Relaxed surfaces of BiSrFeTiO6 (R3)

Miller indices refer to the conventional cell with roughly a = 5.6 Å, c = 13.7 Å. A slab's termination, or an adsorbate's site, needn't be the most stable one. Unless it was free, the lattice is the bulk crystal's, which may come from another functional.

A (01-12) slab (6 Bi, 6 Fe, 36 O, 6 Sr and 6 Ti atoms), relaxed in r2SCAN+U with the first 20 atoms held:
60
Lattice="5.5982 0 0 0 11.1051 0 0 0 25.527" pbc="T T F"
O 2.372 0.258 11.642
O 2.372 5.81 11.642
O 5.283 2.417 11.699
O 5.283 7.969 11.699
Sr 2.631 2.776 11.762
Sr 2.631 8.329 11.762
Bi 0.083 0 11.937
Bi 0.083 5.553 11.937
O 1.166 4.079 13.368
O 4.113 4.316 13.375
O 1.166 9.632 13.368
O 4.113 9.868 13.375
Fe 2.643 0 13.725
O 0.91 1.215 13.734
Ti 5.357 2.776 13.666
Fe 2.643 5.553 13.725
O 0.91 6.768 13.734
Ti 5.357 8.329 13.666
O 3.756 1.596 13.885
O 3.756 7.149 13.885
O 5.046 3.061 7.716
O 5.046 8.613 7.716
O 2.48 5.151 7.762
O 2.48 10.703 7.762
Sr 5.507 0.011 7.911
Bi 2.916 3.019 7.945
Sr 5.507 5.564 7.911
Bi 2.916 8.572 7.945
O 1.355 1.585 9.41
O 1.355 7.138 9.41
O 4.055 1.163 9.53
O 4.055 6.716 9.53
Ti 2.566 0.094 9.7
Fe 5.412 2.788 9.742
Ti 2.566 5.646 9.7
Fe 5.412 8.34 9.742
O 3.579 3.886 9.795
O 3.579 9.438 9.795
O 0.848 4.423 9.939
O 0.848 9.976 9.939
O 5.309 3.005 15.606
O 5.309 8.557 15.606
O 2.514 5.314 15.669
Sr 5.423 5.547 15.692
O 2.514 10.866 15.669
Sr 5.423 11.099 15.692
Bi 2.87 2.624 16.068
Bi 2.87 8.176 16.068
O 4.038 1.323 17.366
O 1.352 1.493 17.44
O 4.038 6.875 17.366
O 1.352 7.046 17.44
Fe 5.511 2.805 17.517
Ti 2.544 5.412 17.479
Fe 5.511 8.357 17.517
Ti 2.544 10.965 17.479
O 3.85 4.037 17.635
O 3.85 9.59 17.635
O 1.104 4.303 17.762
O 1.104 9.856 17.762

A (02-21) slab (10 Bi, 10 Fe, 60 O, 10 Sr and 10 Ti atoms), relaxed in r2SCAN+U with the first 34 atoms held:
100
Lattice="9.7226 0 0 3.171 10.6427 0 0 0 27.0972" pbc="T T F"
O 10.158 4.373 11.604
O 11.743 9.695 11.604
Ti 8.519 3.255 11.866
Ti 10.105 8.577 11.866
O 7.046 2.066 12.292
O 8.632 7.387 12.292
Sr 1.936 2.32 12.438
O 3.076 5.146 12.437
Sr 3.522 7.641 12.438
O 4.662 10.468 12.437
O 7.79 4.832 12.732
O 9.376 10.154 12.732
Fe 5.198 1.348 13.033
Fe 6.784 6.669 13.033
O 4.623 3.185 13.359
O 6.208 8.507 13.359
Bi 8.147 0.47 13.57
O 9.279 2.654 13.617
Bi 9.732 5.791 13.57
O 10.864 7.976 13.617
O 3.711 0.5 13.972
O 5.296 5.822 13.972
Ti 3.658 4.704 14.235
Ti 5.244 10.025 14.235
O 2.185 3.514 14.66
O 3.77 8.835 14.66
O 6.352 1.273 14.805
Sr 6.798 3.768 14.807
O 7.938 6.595 14.805
Sr 8.383 9.09 14.807
O 1.344 0.959 15.1
O 2.929 6.281 15.1
Fe 10.059 2.797 15.401
Fe 11.645 8.118 15.401
O 8.209 3.374 7.423
O 9.795 8.695 7.423
O 2.585 2.323 7.87
Sr 3.426 4.673 7.923
O 4.171 7.645 7.87
Sr 5.012 9.994 7.923
O 4.368 0.177 8.532
Fe 6.76 3.832 8.458
O 5.954 5.498 8.532
Fe 8.346 9.154 8.458
Bi 9.832 3.034 8.762
Bi 11.418 8.355 8.762
O 5.269 2.773 8.933
O 10.704 4.996 8.882
O 6.855 8.094 8.933
O 12.289 10.317 8.882
Ti 3.571 1.797 9.279
Ti 5.157 7.118 9.279
O 2.109 0.623 9.973
O 7.916 3.747 10.047
O 3.694 5.944 9.973
O 9.502 9.068 10.046
Sr 6.746 0.919 10.111
Sr 8.332 6.241 10.111
O 2.972 3.427 10.32
O 4.557 8.748 10.32
Fe 1.868 5.24 10.652
Fe 3.454 10.562 10.652
O 9.433 1.758 10.961
O 11.019 7.079 10.961
O 4.412 1.189 11.247
Bi 4.822 4.404 11.222
O 5.997 6.511 11.247
Bi 6.407 9.725 11.222
O 9.47 4.66 15.592
O 11.055 9.982 15.592
Bi 3.377 1.907 15.818
Bi 4.963 7.229 15.818
O 4.398 4.06 15.958
O 5.984 9.381 15.958
O 8.707 2.106 16.678
O 10.293 7.428 16.678
Ti 6.723 0.742 16.769
Ti 8.308 6.063 16.769
O 1.662 2.803 17.05
O 6.873 4.956 17.045
O 3.247 8.124 17.05
O 8.458 10.277 17.045
Sr 1.935 5.273 17.213
Sr 3.52 10.594 17.213
O 6.071 2.339 17.458
O 7.656 7.66 17.458
Fe 5.149 4.089 17.704
Fe 6.735 9.41 17.704
O 2.811 0.611 18.122
O 4.396 5.932 18.122
O 9.338 5.155 18.157
O 10.923 10.477 18.157
Bi 8.535 3.221 18.539
Bi 10.121 8.542 18.539
Ti 2.279 2.247 18.699
Ti 3.864 7.569 18.699
O 3.645 3.435 18.785
O 5.231 8.757 18.785
O 10.317 2.351 19.417
O 11.903 7.672 19.417

A (11-23) slab (6 Bi, 6 Fe, 36 O, 6 Sr and 6 Ti atoms), relaxed in r2SCAN+U with the first 24 atoms held:
60
Lattice="5.5982 0 0 2.7536 9.2146 0 0 0 29.5778" pbc="T T F"
O 3.664 6.174 12.376
O 2.372 2.007 12.451
Bi 5.681 1.648 12.607
O 6.51 6.454 12.675
Ti 2.513 7.614 12.982
O 3.92 8.919 13.27
O 5.283 3.934 13.426
O 6.866 9.13 13.377
Sr 2.631 4.233 13.636
Fe 2.643 0.883 14.224
O 0.91 1.978 14.751
O 2.372 7.026 14.826
Bi 5.681 6.667 14.982
O 3.756 2.258 15.051
Ti 5.357 3.418 15.358
O 6.764 4.723 15.646
O 4.113 4.934 15.753
O 5.283 8.953 15.802
Sr 5.476 0.037 16.012
Fe 2.643 5.902 16.599
O 6.509 6.997 17.127
O 5.216 2.83 17.202
Bi 2.927 2.471 17.358
O 3.756 7.276 17.426
O 5.285 5.639 7.42
Bi 3.031 1.076 7.841
O 5.102 1.406 7.842
Ti 5.424 7.029 8.425
O 6.933 8.057 8.433
O 2.445 3.036 8.689
Sr 5.536 3.608 8.741
O 4.208 8.44 8.678
Fe 5.473 0.126 9.302
O 3.592 1.078 9.998
O 5.221 6.242 10.129
Bi 2.837 5.898 10.32
O 0.868 1.497 10.394
Ti 2.546 2.585 10.544
O 4.009 3.894 10.866
O 1.395 4.24 11.023
O 2.464 8.072 11.047
Sr 5.374 8.485 11.304
Fe 5.418 5.054 11.824
Ti 5.327 8.408 17.711
O 3.944 0.613 17.947
O 2.39 4.873 18.249
Sr 5.378 5.07 18.27
O 1.315 0.675 18.351
Fe 5.417 1.793 19.123
O 3.692 2.851 19.491
O 5.697 7.788 19.515
O 1.092 3.096 19.946
Ti 2.493 4.368 19.98
Bi 2.655 7.767 19.989
O 4.099 5.344 20.397
O 5.059 0.568 20.576
Sr 2.526 0.846 20.625
O 7.055 5.835 20.851
Fe 5.302 6.605 21.023
O 4.139 7.91 21.637

A (10-14) slab (8 Bi, 8 Fe, 48 O, 8 Sr and 8 Ti atoms), relaxed in r2SCAN+U with the first 32 atoms held:
80
Lattice="9.6437 0 0 -3.2498 9.0797 0 0 0 26.5957" pbc="T T F"
O 2.93 4.412 11.724
O 6.127 8.952 11.724
O 6.556 2.614 11.836
O 0.11 7.153 11.836
Ti 7.958 1.187 11.887
Ti 1.511 5.727 11.887
Sr 1.58 2.283 11.982
Fe 4.784 3.422 11.972
Sr 4.777 6.823 11.982
Fe -1.663 7.962 11.972
Bi -1.498 4.45 12.231
Bi 1.699 8.99 12.231
O -0.72 2.416 13.038
O 2.477 6.956 13.038
O 4.006 2.018 13.083
O 7.203 6.558 13.083
O 6.978 0.284 13.298
O 0.531 4.824 13.298
O 2.027 0.086 13.445
O 5.224 4.626 13.445
O 7.778 4.394 14.523
O 1.332 8.934 14.523
O 1.761 2.595 14.635
O 4.958 7.135 14.635
Ti 3.163 1.168 14.686
Ti 6.36 5.708 14.686
Sr 6.428 2.264 14.781
Fe -0.011 3.404 14.771
Sr -0.018 6.804 14.781
Fe 3.186 7.943 14.771
Bi 3.351 4.432 15.03
Bi -3.096 8.972 15.03
O -1.27 8.963 8.126
O 7.419 0.179 8.171
O 5.269 4.367 8.228
O 8.019 4.52 8.823
O 1.652 2.709 8.945
O 4.594 0.036 8.963
Sr 6.356 2.207 9.075
Ti 2.942 0.964 9.158
Sr -0.107 6.906 9.229
O 4.97 6.957 9.212
Fe 3.091 8.142 9.207
Bi 6.146 8.834 9.213
Fe -0.127 3.441 9.319
Bi 3.277 4.344 9.321
Ti 6.292 5.493 9.281
O 4.08 2.545 10.135
O 8.707 2.025 10.226
O 2.246 6.622 10.2
O -2.271 6.942 10.2
O 2.346 0.338 10.726
O 0.406 4.605 10.693
O 6.799 0.04 10.796
O 5.628 4.818 10.796
O 8.772 1.988 15.831
O 4.156 2.379 15.812
O 2.39 6.47 15.825
O -2.292 6.984 15.785
O 5.44 4.784 16.14
O 2.164 0.348 16.195
O 0.311 4.559 16.345
O 3.58 8.996 16.423
O 0.235 7.279 17.334
Ti 8.118 1.325 17.397
O 3.111 4.452 17.407
Fe -1.673 7.802 17.448
O 6.17 8.907 17.365
O 6.514 2.347 17.485
Fe 4.758 3.121 17.509
Sr 4.909 6.764 17.54
Ti 1.713 5.824 17.648
Sr 1.67 2.408 17.749
Bi 1.678 8.952 17.673
Bi -1.171 4.531 18.036
O 3.908 1.875 18.548
O -2.325 6.498 18.527
O 2.654 7.135 18.536
O -0.638 2.318 18.586
O 0.706 4.916 18.898
